Relaxed structures: R-3m Bi2Se3(0001) on P43212 Cu2S(102)

4 cells of Bi2Se3(0001) on 1 of Cu2S(102), with [1-210] along [010]; the film is strained by −4.3% and −4.9% in the plane and +4.5% along its normal. The learned potential PET-MAD placed the film on the substrate, for up to three pairs of terminations. DFT then relaxed up to 6 Å on each side of the interface, with the rest of the substrate held and the rest of the film rigid, and the same atoms of each slab alone.

The interface (24 Bi, 56 Cu, 28 S and 36 Se atoms), relaxed in r2SCAN+rVV10:
144
Lattice="3.9683 0 0 0 13.6589 0 0 0 64" pbc="T T F"
S 3.898 13.423 6.737
Cu 1.912 0.825 6.902
S 1.575 10.088 6.984
S 3.943 6.668 7.142
Cu 2.115 7.949 7.114
Cu 3.535 11.161 7.143
S 1.962 3.07 7.314
Cu 3.939 3.973 7.504
Cu 1.98 5.468 7.542
Cu 3.826 1.24 8.467
Cu 0.18 8.631 8.475
Cu 1.165 12.664 8.455
Cu 2.119 10.278 9.16
Cu 0.119 5.94 9.325
Cu 1.454 3.65 9.582
S 0.013 2.072 10.526
S 2.103 5.651 10.51
S 2.019 12.261 10.456
Cu 1.523 7.876 10.566
S 3.56 9.074 10.595
Cu 0.048 13.423 10.616
Cu 1.979 1.758 11.568
Cu 3.316 4.036 11.585
Cu 0.652 10.859 11.576
Cu 1.332 5.944 12.648
Cu 3.963 8.222 12.665
Cu 2.636 12.78 12.657
S 1.974 1.015 13.723
Cu 0.005 2.15 13.726
S 0.01 4.43 13.723
S 1.994 7.856 13.739
Cu 1.99 10.136 13.736
S 3.958 11.271 13.739
Cu 1.979 4.064 14.798
Cu 3.316 6.342 14.815
Cu 0.652 13.165 14.806
Cu 2.636 1.427 15.886
Cu 1.332 8.25 15.877
Cu 3.963 10.528 15.894
S 1.974 3.321 16.953
Cu 0.005 4.456 16.956
S 0.01 6.736 16.953
S 1.994 10.162 16.969
Cu 1.99 12.442 16.966
S 3.958 13.577 16.969
Cu 0.652 1.812 18.036
Cu 1.979 6.37 18.027
Cu 3.316 8.648 18.044
Cu 2.636 3.732 19.116
Cu 1.332 10.556 19.107
Cu 3.963 12.833 19.124
Cu 1.99 1.088 20.195
S 3.958 2.224 20.199
S 1.974 5.627 20.183
Cu 0.005 6.762 20.186
S 0.01 9.041 20.183
S 1.994 12.468 20.199
Cu 0.652 4.118 21.265
Cu 1.979 8.676 21.257
Cu 3.316 10.954 21.274
Cu 2.636 6.038 22.346
Cu 1.332 12.861 22.337
Cu 3.963 1.48 22.354
S 1.624 7.823 23.349
Cu 3.573 8.971 23.296
S 1.984 1.134 23.419
Cu 1.974 3.459 23.421
S 0.147 11.221 23.383
S 3.939 4.571 23.47
Cu 3.362 13.169 24.264
Cu 2.144 10.869 24.466
Cu 0.178 6.512 24.681
Cu 1.294 1.972 25.403
Cu 2.32 8.297 25.468
Cu 3.403 3.916 25.605
S 0.041 0.159 26.411
Cu 3.872 11.552 26.492
S 1.914 10.322 26.631
Cu 1.809 5.873 26.689
S 3.752 6.955 26.827
S 1.511 3.628 26.874
Cu 0.057 9.143 27.219
Cu 3.082 2.029 27.263
Cu 2.016 13.237 27.274
Se 3.718 2.377 29.627
Se 1.762 5.829 29.642
Se 1.786 12.661 29.628
Se 3.766 9.241 29.655
Bi 1.765 1.276 31.325
Bi 3.745 4.696 31.3
Bi 1.769 8.081 31.321
Bi 3.753 11.509 31.33
Se 3.733 0.138 33.323
Se 1.765 3.554 33.337
Se 3.759 6.957 33.301
Se 1.777 10.394 33.312
Bi 3.751 2.421 35.344
Bi 1.767 5.836 35.344
Bi 3.751 9.25 35.344
Bi 1.767 12.665 35.344
Se 1.766 1.286 36.999
Se 3.75 4.701 36.999
Se 1.766 8.116 36.999
Se 3.75 11.53 36.999
Se 3.755 0.133 39.83
Se 1.771 3.548 39.83
Se 3.755 6.963 39.83
Se 1.771 10.377 39.83
Bi 3.757 2.414 41.482
Bi 1.772 5.829 41.482
Bi 3.757 9.244 41.482
Bi 1.772 12.658 41.482
Se 1.769 1.28 43.499
Se 3.753 4.695 43.499
Se 1.769 8.11 43.499
Se 3.753 11.524 43.499
Bi 3.751 0.144 45.518
Bi 1.767 3.559 45.518
Bi 3.751 6.974 45.518
Bi 1.767 10.389 45.518
Se 3.75 2.425 47.173
Se 1.766 5.839 47.173
Se 3.75 9.254 47.173
Se 1.766 12.669 47.173
Se 1.771 1.272 50.004
Se 3.755 4.686 50.004
Se 1.771 8.101 50.004
Se 3.755 11.516 50.004
Bi 3.757 0.138 51.656
Bi 1.772 3.552 51.656
Bi 3.757 6.967 51.656
Bi 1.772 10.382 51.656
Se 3.757 2.421 53.654
Se 1.773 5.836 53.654
Se 3.757 9.251 53.654
Se 1.773 12.665 53.654
Bi 1.77 1.288 55.668
Bi 3.754 4.703 55.668
Bi 1.77 8.118 55.668
Bi 3.754 11.533 55.668
Se 3.754 0.155 57.308
Se 1.77 3.569 57.308
Se 3.754 6.984 57.308
Se 1.77 10.399 57.308

The slab of P43212 Cu2S(102) alone (56 Cu and 28 S atoms), relaxed in r2SCAN+rVV10:
84
Lattice="3.9683 0 0 0 13.6589 0 0 0 33.6" pbc="T T F"
S 3.898 13.423 6.572
Cu 1.912 0.825 6.737
S 1.575 10.088 6.819
Cu 2.115 7.949 6.948
S 3.943 6.668 6.977
Cu 3.535 11.161 6.978
S 1.962 3.07 7.149
Cu 3.939 3.973 7.339
Cu 1.98 5.468 7.377
Cu 3.826 1.24 8.302
Cu 0.18 8.631 8.31
Cu 1.165 12.664 8.29
Cu 2.119 10.278 8.995
Cu 0.119 5.94 9.16
Cu 1.454 3.65 9.416
S 2.103 5.651 10.345
S 2.019 12.261 10.291
S 0.013 2.072 10.361
Cu 1.523 7.876 10.4
S 3.56 9.074 10.43
Cu 0.048 13.423 10.451
Cu 1.979 1.758 11.403
Cu 3.316 4.036 11.42
Cu 0.652 10.859 11.411
Cu 1.332 5.944 12.483
Cu 3.963 8.222 12.5
Cu 2.636 12.78 12.491
S 1.974 1.015 13.558
Cu 0.005 2.15 13.561
S 0.01 4.43 13.558
S 1.994 7.856 13.574
Cu 1.99 10.136 13.571
S 3.958 11.271 13.574
Cu 1.979 4.064 14.633
Cu 3.316 6.342 14.65
Cu 0.652 13.165 14.641
Cu 2.636 1.427 15.721
Cu 1.332 8.25 15.712
Cu 3.963 10.528 15.729
S 1.974 3.321 16.788
Cu 0.005 4.456 16.791
S 0.01 6.736 16.788
S 1.994 10.162 16.804
Cu 1.99 12.442 16.801
S 3.958 13.577 16.804
Cu 0.652 1.812 17.87
Cu 1.979 6.37 17.862
Cu 3.316 8.648 17.879
Cu 1.332 10.556 18.942
Cu 2.636 3.732 18.951
Cu 3.963 12.833 18.959
Cu 1.99 1.088 20.03
S 3.958 2.224 20.034
S 1.974 5.627 20.017
Cu 0.005 6.762 20.02
S 0.01 9.041 20.017
S 1.994 12.468 20.034
Cu 0.652 4.118 21.1
Cu 1.979 8.676 21.092
Cu 3.316 10.954 21.109
Cu 3.963 1.48 22.188
Cu 2.636 6.038 22.18
Cu 1.332 12.861 22.172
S 1.999 1.158 23.239
Cu 1.981 3.469 23.199
S 1.58 7.816 23.169
Cu 3.516 8.993 23.21
S 0.135 11.228 23.243
S 3.965 4.618 23.303
Cu 3.454 13.225 24.164
Cu 2.123 10.93 24.456
Cu 0.16 6.578 24.614
Cu 1.831 1.973 25.316
Cu 3.135 4.206 25.313
Cu 2.196 8.197 25.302
Cu 0.039 11.419 26.198
Cu 1.993 12.942 26.239
S 0.014 0.169 26.429
Cu 1.581 5.733 26.607
Cu 0.174 8.928 26.649
S 1.99 10.206 26.631
Cu 3.878 2.404 26.85
S 3.576 6.8 26.792
S 1.895 3.466 27.039

The strained slab of R-3m Bi2Se3(0001) alone (24 Bi and 36 Se atoms), relaxed in r2SCAN+rVV10:
60
Lattice="3.9683 0 0 0 13.6589 0 0 0 40.96" pbc="T T F"
Se 3.749 2.405 6.67
Se 1.764 5.822 6.67
Se 3.75 9.236 6.673
Se 1.765 12.65 6.673
Bi 1.764 1.272 8.312
Bi 3.749 4.688 8.309
Bi 1.766 8.102 8.311
Bi 3.749 11.517 8.312
Se 3.751 0.14 10.329
Se 1.768 3.554 10.326
Se 3.753 6.969 10.327
Se 1.769 10.383 10.328
Bi 3.751 2.425 12.326
Bi 1.767 5.839 12.326
Bi 3.751 9.254 12.326
Bi 1.767 12.669 12.326
Se 1.766 1.29 13.981
Se 3.75 4.705 13.981
Se 1.766 8.119 13.981
Se 3.75 11.534 13.981
Se 3.755 0.137 16.812
Se 1.771 3.552 16.812
Se 3.755 6.966 16.812
Se 1.771 10.381 16.812
Bi 3.757 2.418 18.464
Bi 1.773 5.832 18.464
Bi 3.757 9.247 18.464
Bi 1.773 12.662 18.464
Se 1.769 1.284 20.481
Se 3.753 4.699 20.481
Se 1.769 8.113 20.481
Se 3.753 11.528 20.481
Bi 3.751 0.148 22.5
Bi 1.767 3.563 22.5
Bi 3.751 6.977 22.5
Bi 1.767 10.392 22.5
Se 3.75 2.428 24.155
Se 1.766 5.843 24.155
Se 3.75 9.258 24.155
Se 1.766 12.672 24.155
Se 1.771 1.275 26.986
Se 3.755 4.69 26.986
Se 1.771 8.105 26.986
Se 3.755 11.519 26.986
Bi 3.757 0.141 28.638
Bi 1.773 3.556 28.638
Bi 3.757 6.971 28.638
Bi 1.773 10.385 28.638
Se 3.757 2.425 30.636
Se 1.773 5.84 30.636
Se 3.757 9.254 30.636
Se 1.773 12.669 30.636
Bi 1.77 1.292 32.65
Bi 3.754 4.707 32.65
Bi 1.77 8.121 32.65
Bi 3.754 11.536 32.65
Se 3.754 0.158 34.29
Se 1.77 3.573 34.29
Se 3.754 6.988 34.29
Se 1.77 10.402 34.29
